Relaxed surfaces of VLi2F6 (C2/m)

Miller indices refer to the conventional cell with roughly a = 13.9 Å, b = 8.9 Å, c = 4.6 Å, beta = 95.5°. A slab's termination, or an adsorbate's site, needn't be the most stable one. Unless it was free, the lattice is the bulk crystal's, which may come from another functional.

A (201) slab (54 F, 18 Li and 9 V atoms, net moment 9 μB), relaxed in r2SCAN+rVV10:
81
Lattice="8.8876 0 0 -4.4438 8.6472 0 0 0 25.5209" pbc="T T F"
F 4.444 2.836 7.265
F -1.336 6.057 7.329
F 1.336 6.057 7.329
F 0 8.152 8.347
F -3.081 8.266 8.308
F 3.081 8.266 8.308
V 0 6.284 8.499
Li -2.824 6.171 8.733
Li 2.824 6.171 8.733
F 3.045 4.333 8.859
F 5.842 4.333 8.859
F 0 4.438 8.909
F 0 1.757 9.035
V 4.444 3.068 8.966
F 3.024 1.859 9.213
F 5.864 1.859 9.213
Li -1.449 3.14 9.201
Li 1.449 3.14 9.201
V 4.444 8.59 9.482
Li 2.985 0.002 9.556
Li 5.903 0.002 9.556
F 4.444 6.711 9.64
F -1.321 6.611 9.794
F 1.321 6.611 9.794
F 1.292 0.172 10.779
F 7.595 0.172 10.779
F 4.444 3.31 10.812
F 4.444 0.184 10.963
F -1.369 3.28 11.064
F 1.369 3.28 11.064
F 3.052 5.51 12.022
F 5.835 5.51 12.022
F 0 5.328 12.062
Li 2.961 3.464 12.172
Li 5.926 3.464 12.172
V 0 3.534 12.32
F 3.059 1.602 12.636
F 5.829 1.602 12.636
F 0 1.751 12.664
Li 1.472 0.357 12.76
V 4.444 0.357 12.76
Li 7.415 0.357 12.76
F 4.444 7.61 12.856
F -1.385 7.759 12.885
F 1.385 7.759 12.885
V 4.444 5.827 13.201
Li -1.483 5.897 13.349
Li 1.483 5.897 13.349
F -1.392 3.851 13.499
F 1.392 3.851 13.499
F 4.444 4.033 13.459
F -3.075 6.08 14.457
F 3.075 6.08 14.457
F 4.444 0.53 14.558
F 1.292 0.541 14.742
F 7.595 0.541 14.742
F 0 6.051 14.709
F 3.123 2.75 15.727
F 5.765 2.75 15.727
F 0 2.65 15.881
Li 2.985 0.712 15.965
Li 5.903 0.712 15.965
V 0 0.771 16.039
Li -2.995 6.221 16.32
Li 2.995 6.221 16.32
F -1.42 7.502 16.308
F 1.42 7.502 16.308
F 4.444 7.604 16.485
F 4.444 4.923 16.612
V 0 6.293 16.555
F -1.398 5.028 16.662
F 1.398 5.028 16.662
Li -1.62 3.19 16.788
Li 1.62 3.19 16.788
V 4.444 3.077 17.022
F 1.363 1.095 17.213
F 7.525 1.095 17.213
F 4.444 1.209 17.174
F 3.108 3.304 18.192
F 5.78 3.304 18.192
F 0 6.525 18.256

A (20-1) slab (54 F, 18 Li and 9 V atoms, net moment 9 μB), relaxed in r2SCAN+rVV10:
81
Lattice="8.8876 0 0 -4.4438 7.9927 0 0 0 27.7963" pbc="T T F"
F 0 5.25 7.253
F 1.408 0.398 8.78
F 7.48 0.398 8.78
F -1.445 3.8 8.871
F 1.445 3.8 8.871
F 4.444 3.598 9.05
V 0 4.997 8.954
F 4.444 6.247 9.198
Li 2.912 5.084 9.252
Li 5.976 5.084 9.252
F -1.363 6.267 9.295
F 1.363 6.267 9.295
V 0 0.064 9.8
Li -1.577 7.957 10.112
Li 1.577 7.957 10.112
F 0 1.819 10.432
F 3.088 1.829 10.458
F 5.799 1.829 10.458
F 0 4.514 10.748
Li -1.447 3.087 10.792
Li 1.447 3.087 10.792
V 4.444 3.069 10.779
F 3.055 4.299 11.003
F 5.832 4.299 11.003
F -3.15 7.588 11.11
F 3.15 7.588 11.11
F 0 7.582 11.264
F 4.444 2.724 12.551
F -1.375 2.679 12.695
F 1.375 2.679 12.695
F -1.386 6.001 12.87
F 1.386 6.001 12.87
F 4.444 5.855 13
Li -2.945 7.271 12.976
Li 2.945 7.271 12.976
V 0 7.22 13.055
F 3.064 0.469 13.289
F 5.824 0.469 13.289
F 0 0.573 13.378
V 0 2.308 13.898
Li 2.943 2.308 13.898
Li 5.945 2.308 13.898
F 0 4.044 14.418
F 3.064 4.148 14.508
F 5.824 4.148 14.508
V 4.444 5.389 14.741
Li -1.499 5.339 14.82
Li 1.499 5.339 14.82
F 0 6.754 14.796
F -3.058 6.609 14.926
F 3.058 6.609 14.926
F 1.375 1.938 15.102
F 7.512 1.938 15.102
F 4.444 1.893 15.245
F 4.444 5.027 16.532
F -1.294 5.021 16.686
F 1.294 5.021 16.686
F 3.055 0.318 16.794
F 5.832 0.318 16.794
F 0 0.103 17.048
Li 1.447 1.53 17.005
V 4.444 1.548 17.017
Li 7.441 1.53 17.005
F 3.088 2.788 17.339
F 5.799 2.788 17.339
F 0 2.798 17.365
Li 2.867 4.652 17.684
Li 6.021 4.652 17.684
V 0 4.553 17.996
F -3.081 6.342 18.502
F 3.081 6.342 18.502
Li -1.532 7.526 18.544
Li 1.532 7.526 18.544
F 0 6.363 18.598
F 4.444 1.019 18.746
V 4.444 7.612 18.843
F 1.445 0.817 18.925
F 7.443 0.817 18.925
F -1.408 4.219 19.016
F 1.408 4.219 19.016
F 4.444 7.36 20.543

A (40-1) slab (72 F, 24 Li and 12 V atoms, net moment 12 μB), relaxed in r2SCAN+rVV10:
108
Lattice="8.8876 0 0 -4.4438 11.0435 0 0 0 27.427" pbc="T T F"
F 0 6.49 7.272
F 0 0.294 7.91
F 3.105 3.821 8.108
F 5.782 3.821 8.108
F -1.412 8.12 8.771
F 1.412 8.12 8.771
V 0 6.966 8.929
F 4.444 5.822 9.133
V 4.444 3.911 9.276
F -1.387 5.671 9.279
F 1.387 5.671 9.279
Li 2.811 6.882 9.275
Li 6.077 6.882 9.275
F 1.375 1.988 9.427
F 4.444 2.027 9.421
F 7.512 1.988 9.427
V 0 0.691 9.582
Li 1.583 3.856 9.565
Li 7.305 3.856 9.565
Li 2.931 0.862 9.81
Li 5.956 0.862 9.81
F -3.015 10.574 9.948
F 3.015 10.574 9.948
F 0 10.529 10.173
F 3.165 3.991 10.649
F 5.723 3.991 10.649
F 0 3.905 10.81
F 0 7.278 10.79
F 3.076 7.384 11.035
F 5.812 7.384 11.035
F 0 0.893 11.429
F 3.054 0.832 11.732
F 5.834 0.832 11.732
V 0 10.642 11.988
Li -2.953 10.67 11.981
Li 2.953 10.67 11.981
F 4.444 9.28 12.13
F -1.369 9.392 12.128
F 1.369 9.392 12.128
Li -1.434 7.451 12.155
Li 1.434 7.451 12.155
V 4.444 7.481 12.314
F -1.38 5.515 12.382
F 1.38 5.515 12.382
F 4.444 5.673 12.431
Li 2.939 4.313 12.537
Li 5.949 4.313 12.537
V 0 4.272 12.587
F 1.396 3.068 12.859
F 7.492 3.068 12.859
F 4.444 3.004 13.042
F 3.069 7.566 13.547
F 5.819 7.566 13.547
F 0 7.543 13.665
F 0 10.956 13.762
F -3.069 10.932 13.88
F 3.069 10.932 13.88
F 0 4.451 14.385
F 3.048 4.388 14.568
F 5.84 4.388 14.568
V 4.444 3.183 14.84
Li 1.505 3.143 14.89
Li 7.382 3.143 14.89
F 0 1.783 14.996
F 3.064 1.941 15.045
F 5.824 1.941 15.045
V 4.444 11.018 15.113
Li 3.01 0.004 15.272
Li 5.878 0.004 15.272
F -1.369 9.106 15.299
F 1.369 9.106 15.299
F 4.444 9.219 15.297
Li -2.953 7.828 15.446
Li 2.953 7.828 15.446
V 0 7.856 15.439
F -1.39 6.624 15.695
F 1.39 6.624 15.695
F 4.444 6.563 15.998
F 1.368 0.071 16.392
F 7.52 0.071 16.392
F 4.444 0.178 16.637
F 4.444 3.55 16.617
F -1.279 3.465 16.778
F 1.279 3.465 16.778
F 0 7.97 17.254
F -3.015 7.925 17.479
F 3.015 7.925 17.479
Li -1.512 6.593 17.617
Li 1.512 6.593 17.617
V 4.444 6.764 17.845
Li 2.861 3.599 17.862
Li 6.027 3.599 17.862
F 0 5.428 18.007
F 3.069 5.467 18
F 5.819 5.467 18
F 3.056 1.784 18.148
F 5.831 1.784 18.148
Li 1.633 0.573 18.152
Li 7.255 0.573 18.152
V 0 3.545 18.151
F 0 1.633 18.294
V 4.444 0.489 18.498
F -1.412 10.379 18.656
F 1.412 10.379 18.656
F -1.338 3.634 19.319
F 1.338 3.634 19.319
F 4.444 7.162 19.517
F 4.444 0.965 20.155

A (111) slab (54 F, 18 Li and 9 V atoms, net moment 9 μB), relaxed in r2SCAN+rVV10:
81
Lattice="8.2403 0 0 -3.7778 8.9582 0 0 0 26.906" pbc="T T F"
F 4.638 0.4 7.101
F 3.434 2.488 8.025
F -2.579 6.674 8.028
F 6.072 2.064 8.51
Li 3.302 4.199 8.592
F 3.168 6.226 8.637
V 4.445 1.097 8.666
F 0.699 2.148 8.865
F 3.017 0.129 9.259
Li 7.244 0.753 9.344
F 4.935 4.619 9.443
Li 1.644 6.928 9.405
F 1.838 8.705 9.391
V 4.847 6.488 9.523
F -0.554 4.24 9.843
F 4.667 8.344 9.755
F 2.109 4.088 9.976
Li 5.99 3.189 10.1
F 4.49 1.932 10.378
V 0.66 2.933 10.428
F -1.873 6.67 10.578
Li -1.864 8.717 10.774
F 7.414 1.918 10.875
F 3.836 6.277 11.093
F 0.977 6.474 11.053
F 1.818 1.676 11.179
Li -0.726 5.39 11.42
Li 2.373 4.977 11.681
F 6.055 4.151 11.93
F -0.085 8.683 11.93
F 0.664 3.889 11.987
Li 3.541 1.785 12.067
F 2.487 8.465 12.341
F 3.553 3.754 12.459
F -2.76 8.423 12.564
V 0.962 7.467 12.724
Li 3.962 7.16 12.878
F -0.504 6.392 13.117
F 5.242 2.053 13.239
F 2.133 6.186 13.242
V 5.123 3.902 13.453
F -0.126 1.618 13.664
F 5.005 5.75 13.667
F 2.511 1.412 13.789
Li 6.285 0.644 14.028
V 1.045 0.337 14.182
F 0.988 8.339 14.342
F -1.546 4.05 14.447
F 3.982 8.297 14.565
Li -1.535 6.019 14.839
F 1.343 3.915 14.919
F 4.191 3.652 14.976
F -1.686 8.079 14.976
Li -0.367 2.826 15.225
Li 2.732 2.414 15.486
F 0.188 6.128 15.727
F 6.411 1.527 15.813
F 1.029 1.33 15.853
F 2.832 5.886 16.031
Li 0.092 8.045 16.132
F 3.88 1.134 16.328
V 1.347 4.871 16.478
F 5.757 5.872 16.528
Li 4.257 4.614 16.806
F -0.103 3.715 16.93
F 2.56 3.563 17.063
F 1.802 8.418 17.151
V 5.4 1.316 17.383
Li 0.362 0.875 17.501
F 5.311 3.185 17.463
F 4.631 8.057 17.515
Li 3.003 7.05 17.562
F -1.01 7.675 17.647
F 1.308 5.656 18.041
V -2.439 6.707 18.24
F 7.079 1.578 18.269
Li -1.296 3.604 18.314
F 4.175 5.74 18.396
F 4.585 1.13 18.878
F -1.428 5.316 18.881
F -2.632 7.403 19.805

A (20-1) slab (54 F, 18 Li and 9 V atoms, net moment 9 μB), relaxed in r2SCAN+rVV10:
81
Lattice="8.8876 0 0 -4.4438 7.9927 0 0 0 25.2069" pbc="T T F"
F 0 5.25 5.963
F 1.342 0.407 7.427
F 7.546 0.407 7.427
F -1.441 3.798 7.583
F 1.441 3.798 7.583
V 0 4.999 7.662
F 4.444 3.6 7.753
Li 2.907 5.08 7.967
Li 5.981 5.08 7.967
F 4.444 6.23 7.98
F -1.367 6.27 7.997
F 1.367 6.27 7.997
V 0 0.052 8.541
Li -1.6 7.971 8.772
Li 1.6 7.971 8.772
F 3.086 1.825 9.146
F 5.802 1.825 9.146
F 0 1.803 9.176
Li -1.447 3.08 9.498
Li 1.447 3.08 9.498
V 4.444 3.063 9.479
F 0 4.516 9.456
F 3.055 4.289 9.713
F 5.832 4.289 9.713
F -3.147 7.595 9.836
F 3.147 7.595 9.836
F 0 7.588 9.961
F 4.444 2.709 11.249
F -1.377 2.678 11.401
F 1.377 2.678 11.401
F -1.388 6.003 11.567
F 1.388 6.003 11.567
F 4.444 5.855 11.719
V 0 7.224 11.745
Li -2.941 7.27 11.706
Li 2.941 7.27 11.706
F 3.064 0.469 11.999
F 5.823 0.469 11.999
F 0 0.57 12.09
V 0 2.308 12.603
Li 2.945 2.308 12.603
Li 5.943 2.308 12.603
F 0 4.047 13.117
F 3.064 4.147 13.208
F 5.823 4.147 13.208
Li -1.503 5.34 13.501
Li 1.503 5.34 13.501
V 4.444 5.385 13.462
F 0 6.754 13.488
F -3.056 6.607 13.64
F 3.056 6.607 13.64
F 1.377 1.939 13.806
F 7.511 1.939 13.806
F 4.444 1.908 13.958
F 4.444 5.021 15.246
F -1.296 5.015 15.371
F 1.296 5.015 15.371
F 3.055 0.328 15.494
F 5.832 0.328 15.494
Li 1.447 1.537 15.709
Li 7.441 1.537 15.709
V 4.444 1.554 15.727
F 0 0.101 15.75
F 0 2.814 16.031
F 3.086 2.792 16.061
F 5.802 2.792 16.061
Li 2.844 4.639 16.435
Li 6.044 4.639 16.435
V 0 4.565 16.666
F -3.076 6.34 17.21
F 3.076 6.34 17.21
F 0 6.379 17.227
Li -1.537 7.529 17.24
Li 1.537 7.529 17.24
F 4.444 1.017 17.454
V 4.444 7.611 17.545
F 1.441 0.819 17.624
F 7.447 0.819 17.624
F -1.342 4.21 17.78
F 1.342 4.21 17.78
F 4.444 7.359 19.244

A (110) slab (36 F, 12 Li and 6 V atoms, net moment 6 μB), relaxed in r2SCAN+rVV10 with the first 24 atoms held:
54
Lattice="4.6015 0 0 0.5917 8.219 0 0 0 30.3366" pbc="T T F"
F 3.644 2.362 12.103
F 4.253 4.928 12.104
F 3.753 7.65 12.218
F 2.032 3.982 13.133
F 1.55 1.052 13.248
F 1.532 6.705 13.246
Li 0.592 5.014 13.925
V 2.903 7.696 13.884
Li 2.905 2.4 13.957
F 3.753 6.162 14.534
F 3.591 0.559 14.579
F 4.341 3.378 14.757
F 2.141 7.772 15.58
F 1.922 2.381 15.75
F 1.444 4.936 15.758
Li 2.88 6.069 16.316
V 0.592 3.414 16.414
Li 2.905 0.758 16.512
F 4.341 1.892 17.07
F 3.863 4.447 17.078
F 4.235 7.275 17.247
F 1.444 3.449 18.071
F 2.194 6.269 18.249
F 2.032 0.666 18.294
F 4.361 8.074 7.418
F 1.021 1.485 8.336
F 1.992 7.028 8.274
V 0.69 8.192 8.856
Li 2.41 2.444 9.007
Li 2.925 5.816 9.246
F 3.388 1.079 9.68
F 3.503 3.935 9.676
F 4.44 6.677 9.659
F 0.942 0.017 10.539
F 1.585 2.877 10.791
F 2.015 5.49 10.889
Li 2.386 0.963 11.339
Li 0.619 6.706 11.425
V 2.875 3.944 11.481
Li 2.893 4.356 18.889
V 3.463 7.356 18.934
Li 0.644 1.909 18.966
F 4.25 0.108 19.584
F 4.257 5.784 19.562
F 3.811 2.895 19.794
F 1.648 1.827 20.603
F 2.129 4.459 20.706
F 2.633 7.343 20.664
Li 0.688 0.434 21.213
Li 3.446 5.645 21.26
V 2.937 2.916 21.48
F 3.918 1.419 21.967
F 4.151 4.146 22.113
F 1.965 2.904 22.896

A (20-1) slab (90 F, 30 Li and 15 V atoms, net moment 15 μB), relaxed in r2SCAN+rVV10 with the first 51 atoms held:
135
Lattice="8.8876 0 0 -4.4438 7.9927 0 0 0 35.7573" pbc="T T F"
F 0 4.038 14.433
F 3.067 4.152 14.494
F 5.82 4.152 14.494
Li -1.518 5.356 14.805
Li 1.518 5.356 14.805
V 4.444 5.39 14.758
F 0 6.749 14.79
F -3.058 6.621 14.925
F 3.058 6.621 14.925
F 1.375 1.935 15.1
F 7.513 1.935 15.1
F 4.444 1.866 15.241
F 4.444 5.059 16.536
F -1.375 4.99 16.677
F 1.375 4.99 16.677
F 3.058 0.304 16.852
F 5.83 0.304 16.852
F 0 0.176 16.987
V 4.444 1.535 17.019
Li 1.518 1.57 16.972
Li 7.369 1.57 16.972
F 3.067 2.774 17.283
F 5.82 2.774 17.283
F 0 2.887 17.344
V 0 4.617 17.879
Li 2.959 4.617 17.879
Li 5.929 4.617 17.879
F 0 6.346 18.414
F -3.067 6.46 18.475
F 3.067 6.46 18.475
V 4.444 7.699 18.738
F 4.444 1.065 18.77
Li -1.518 7.664 18.785
Li 1.518 7.664 18.785
F 1.386 0.937 18.906
F 7.502 0.937 18.906
F -1.375 4.244 19.081
F 1.375 4.244 19.081
F 4.444 4.175 19.222
F 4.444 7.367 20.516
F -1.375 7.298 20.657
F 1.375 7.298 20.657
F 3.058 2.613 20.832
F 5.83 2.613 20.832
F 0 2.485 20.967
V 4.444 3.844 20.999
Li -1.518 3.878 20.953
Li 1.518 3.878 20.953
F 3.067 5.082 21.263
F 5.82 5.082 21.263
F 0 5.196 21.324
F 0 5.252 7.251
F 1.407 0.399 8.779
F 7.48 0.399 8.779
F -1.445 3.801 8.868
F 1.445 3.801 8.868
F 4.444 3.6 9.047
V 0 4.998 8.951
F 4.444 6.248 9.196
Li 2.912 5.085 9.251
Li 5.975 5.085 9.251
F -1.363 6.268 9.293
F 1.363 6.268 9.293
V 0 0.064 9.799
Li -1.578 7.958 10.11
Li 1.578 7.958 10.11
F 0 1.82 10.431
F 3.088 1.829 10.455
F 5.799 1.829 10.455
F 0 4.514 10.746
Li -1.447 3.088 10.788
Li 1.447 3.088 10.788
V 4.444 3.071 10.777
F 3.054 4.299 11
F 5.833 4.299 11
F -3.15 7.589 11.109
F 3.15 7.589 11.109
F 0 7.582 11.259
F 4.444 2.718 12.546
F -1.376 2.683 12.694
F 1.376 2.683 12.694
F -1.385 6 12.867
F 1.385 6 12.867
F 4.444 5.852 13.008
V 0 7.221 13.05
Li -2.95 7.265 12.975
Li 2.95 7.265 12.975
F 3.062 0.467 13.286
F 5.826 0.467 13.286
F 0 0.575 13.376
V 0 2.309 13.892
Li 2.946 2.31 13.896
Li 5.941 2.31 13.896
Li -2.946 6.924 21.861
V 0 6.925 21.866
Li 2.946 6.924 21.861
F 4.444 0.666 22.381
F 1.382 0.774 22.472
F 7.506 0.774 22.472
V 0 2.012 22.708
F 4.444 3.382 22.749
Li 2.95 1.968 22.782
Li 5.938 1.968 22.782
F -1.385 3.234 22.89
F 1.385 3.234 22.89
F -1.376 6.551 23.064
F 1.376 6.551 23.064
F 4.444 6.515 23.211
F 0 1.652 24.498
F 3.15 1.645 24.648
F 5.738 1.645 24.648
F 3.054 4.934 24.757
F 5.833 4.934 24.757
F 0 4.719 25.012
Li -1.447 6.146 24.969
Li 1.447 6.146 24.969
V 4.444 6.163 24.981
F -3.088 7.404 25.302
F 0 7.414 25.326
F 3.088 7.404 25.302
Li 1.578 1.275 25.647
Li 7.31 1.275 25.647
V 4.444 1.177 25.958
F -1.363 2.966 26.464
F 1.363 2.966 26.464
Li 2.912 4.149 26.507
Li 5.975 4.149 26.507
F 4.444 2.986 26.561
F 4.444 5.634 26.71
V 0 4.235 26.807
F -1.445 5.433 26.889
F 1.445 5.433 26.889
F 3.036 0.842 26.979
F 5.851 0.842 26.979
F 0 3.982 28.507

A (201) slab (90 F, 30 Li and 15 V atoms, net moment 15 μB), relaxed in r2SCAN+rVV10 with the first 51 atoms held:
135
Lattice="8.8876 0 0 -4.4438 8.6472 0 0 0 32.8793" pbc="T T F"
F 4.444 7.595 12.878
F -1.375 7.752 12.886
F 1.375 7.752 12.886
V 4.444 5.829 13.267
Li -1.518 5.886 13.28
Li 1.518 5.886 13.28
F -1.386 3.858 13.453
F 1.386 3.858 13.453
F 4.444 4.033 13.518
F -3.067 6.07 14.51
F 3.067 6.07 14.51
F 4.444 0.54 14.562
F 0 6.058 14.638
F 1.376 0.527 14.69
F 7.511 0.527 14.69
F 0 2.564 15.683
F 3.058 2.739 15.748
F 5.83 2.739 15.748
Li 2.926 0.712 15.92
Li 5.962 0.712 15.92
V 0 0.768 15.933
F -1.375 7.493 16.314
F 1.375 7.493 16.314
F 4.444 7.649 16.322
Li -2.959 6.241 16.44
V 0 6.241 16.44
Li 2.959 6.241 16.44
F 4.444 4.832 16.557
F -1.375 4.988 16.565
F 1.375 4.988 16.565
V 4.444 3.066 16.946
Li -1.518 3.122 16.96
Li 1.518 3.122 16.96
F 1.386 1.095 17.132
F 7.502 1.095 17.132
F 4.444 1.269 17.197
F 3.067 3.306 18.189
F 5.82 3.306 18.189
F 0 6.423 18.241
F 0 3.294 18.318
F -3.067 6.411 18.369
F 3.067 6.411 18.369
F 4.444 8.448 19.362
F -1.386 8.623 19.427
F 1.386 8.623 19.427
Li -1.518 6.595 19.599
Li 1.518 6.595 19.599
V 4.444 6.652 19.613
F -1.375 4.729 19.993
F 1.375 4.729 19.993
F 4.444 4.886 20.002
F 4.444 2.8 7.263
F -1.336 6.049 7.311
F 1.336 6.049 7.311
F 0 8.138 8.344
F -3.079 8.249 8.305
F 3.079 8.249 8.305
V 0 6.268 8.485
Li -2.824 6.156 8.712
Li 2.824 6.156 8.712
F 3.045 4.316 8.835
F 5.842 4.316 8.835
F 0 4.418 8.878
F 0 1.734 9.029
V 4.444 3.053 8.962
F 3.026 1.844 9.217
F 5.862 1.844 9.217
Li -1.45 3.12 9.172
Li 1.45 3.12 9.172
V 4.444 8.568 9.479
F 4.444 6.688 9.625
Li -1.458 8.632 9.556
Li 1.458 8.632 9.556
F -1.322 6.588 9.78
F 1.322 6.588 9.78
F 1.291 0.146 10.777
F 7.597 0.146 10.777
F 4.444 3.32 10.806
F 4.444 0.167 10.963
F -1.376 3.276 11.03
F 1.376 3.276 11.03
F 0 5.325 12.013
F 3.06 5.51 12.062
F 5.828 5.51 12.062
Li 2.964 3.473 12.165
Li 5.924 3.473 12.165
V 0 3.53 12.275
F 3.065 1.605 12.618
F 5.823 1.605 12.618
F 0 1.751 12.637
Li 1.479 0.357 12.756
V 4.444 0.358 12.76
Li 7.409 0.357 12.756
V 0 3.475 20.12
Li 2.965 3.477 20.123
Li 5.923 3.477 20.123
F 4.444 2.083 20.242
F 1.379 2.229 20.261
F 7.509 2.229 20.261
V 4.444 0.304 20.604
Li 1.48 0.361 20.714
Li 7.408 0.361 20.714
F -3.06 6.971 20.817
F 3.06 6.971 20.817
F 0 7.156 20.866
F 3.068 0.557 21.85
F 5.82 0.557 21.85
F 0 3.667 21.916
F 0 0.514 22.073
F 3.153 3.688 22.102
F 5.735 3.688 22.102
F -1.322 5.893 23.099
F 1.322 5.893 23.099
Li -1.458 3.849 23.323
Li 1.458 3.849 23.323
F 4.444 5.793 23.254
V 4.444 3.913 23.4
Li 2.993 0.713 23.707
Li 5.894 0.713 23.707
F 1.418 1.99 23.662
F 7.47 1.99 23.662
V 0 0.781 23.917
F 4.444 2.1 23.85
F 0 8.063 24.001
F -3.045 8.165 24.044
F 3.045 8.165 24.044
Li -2.824 6.325 24.168
Li 2.824 6.325 24.168
V 0 6.213 24.395
F 0 4.343 24.535
F 3.079 4.232 24.575
F 5.809 4.232 24.575
F 0 1.033 25.616
F -1.336 6.432 25.568
F 1.336 6.432 25.568

A (111) slab (90 F, 30 Li and 15 V atoms, net moment 15 μB), relaxed in r2SCAN+rVV10 with the first 53 atoms held:
135
Lattice="8.2403 0 0 -3.7778 8.9582 0 0 0 34.567" pbc="T T F"
F -0.154 1.603 13.605
F 5.027 5.752 13.658
F 2.486 1.433 13.781
Li 6.299 0.635 13.944
V 1.016 0.363 14.222
F 1.005 8.363 14.311
F -1.538 4.041 14.433
F 3.963 8.309 14.601
Li -1.521 6.043 14.728
F 1.341 3.919 14.941
F 4.189 3.684 14.988
F -1.674 8.075 14.954
Li -0.304 2.831 15.253
Li 2.641 2.444 15.484
F 6.388 1.591 15.748
F 0.996 1.357 15.796
F 0.233 6.159 15.783
Li 0.08 8.191 16.008
F 2.836 5.924 16.136
F 3.874 1.234 16.303
F -2.446 5.871 16.425
V 1.32 4.913 16.514
Li 4.278 4.641 16.792
F -0.149 3.843 16.955
F 2.491 3.673 17.132
F 1.772 8.482 17.078
V 5.454 1.374 17.283
F 4.639 8.033 17.435
F 5.357 3.224 17.489
F -0.962 7.863 17.612
Li 2.852 7.065 17.775
F 1.336 5.834 18.142
V -2.431 6.793 18.053
F 7.033 1.513 18.264
F 4.294 5.781 18.431
Li -1.191 3.514 18.559
F 4.519 1.156 18.819
F 1.672 1.391 18.771
F -1.344 5.547 18.784
Li 0.027 0.303 19.083
Li -0.807 8.874 19.314
F 0.564 3.631 19.613
F -2.452 7.787 19.626
F 2.941 8.022 19.579
Li 0.411 5.663 19.839
F 3.167 3.396 19.966
F 0.427 7.664 20.134
V 1.651 2.385 20.345
F 6.125 3.343 20.256
Li 4.609 2.113 20.623
F 0.182 1.315 20.786
F 2.103 5.954 20.909
F 2.821 1.144 20.962
F 4.614 0.373 7.119
F 3.422 2.475 8.025
F -2.581 6.672 8.033
F 6.048 2.042 8.512
Li 3.299 4.188 8.592
F 3.164 6.219 8.631
V 4.418 1.083 8.679
F 0.685 2.152 8.857
F 2.991 0.128 9.279
Li 7.214 0.734 9.362
F 4.929 4.611 9.441
Li 1.63 6.909 9.378
F 1.809 8.688 9.405
V 4.839 6.481 9.526
F -0.567 4.241 9.834
F 4.649 8.335 9.759
F 2.102 4.083 9.972
Li 5.976 3.179 10.099
F 4.467 1.929 10.386
V 0.646 2.931 10.421
F -1.884 6.662 10.585
Li -1.903 8.71 10.817
F 7.395 1.919 10.864
F 0.978 6.469 11.039
F 3.828 6.265 11.093
F 1.798 1.676 11.175
Li -0.731 5.378 11.414
Li 2.372 4.971 11.679
F 6.046 4.141 11.928
F -0.091 8.68 11.926
F 0.652 3.894 11.977
Li 3.504 1.79 12.083
F 2.497 8.463 12.304
F 3.546 3.759 12.47
F -2.774 8.412 12.587
V 0.975 7.469 12.694
Li 3.988 7.17 12.881
F -0.476 6.375 13.117
F 5.221 2.051 13.238
F 2.142 6.196 13.241
V 5.122 3.897 13.456
V 2.008 7.809 21.111
F 5.686 0.696 21.329
F 4.988 5.509 21.326
F -0.635 5.33 21.45
Li 3.142 4.536 21.686
V 6.154 4.236 21.873
F 1.663 3.293 21.98
F 3.584 7.947 22.097
F 4.633 3.243 22.263
Li 7.403 0.957 22.484
F -1.019 3.025 22.641
F 1.084 7.565 22.639
F -1.763 7.812 22.59
Li 4.758 6.735 22.888
Li -0.379 6.327 23.153
F 0.869 1.071 23.392
F -2.088 5.236 23.528
F 3.302 5.441 23.474
F 3.512 0.828 23.703
Li 0.792 2.996 23.75
F 0.773 5.043 23.982
V -1.756 8.774 24.146
F 6.441 0.819 24.181
Li 1.154 8.526 24.468
F -3.212 7.622 24.595
F -0.544 7.465 24.733
F 2.481 3.371 24.808
V 2.291 5.225 25.041
F 2.201 7.095 25.126
Li 3.694 2.013 25.205
F 5.321 3.017 25.162
Li 5.5 4.797 25.189
F -0.323 2.619 25.288
F 1.982 0.595 25.71
V 6.489 1.665 25.888
F 3.966 5.487 25.936
Li 3.83 7.518 25.975
F 4.86 0.705 26.055
F 7.486 0.272 26.542
F 1.47 5.033 26.534
F 6.293 2.375 27.448
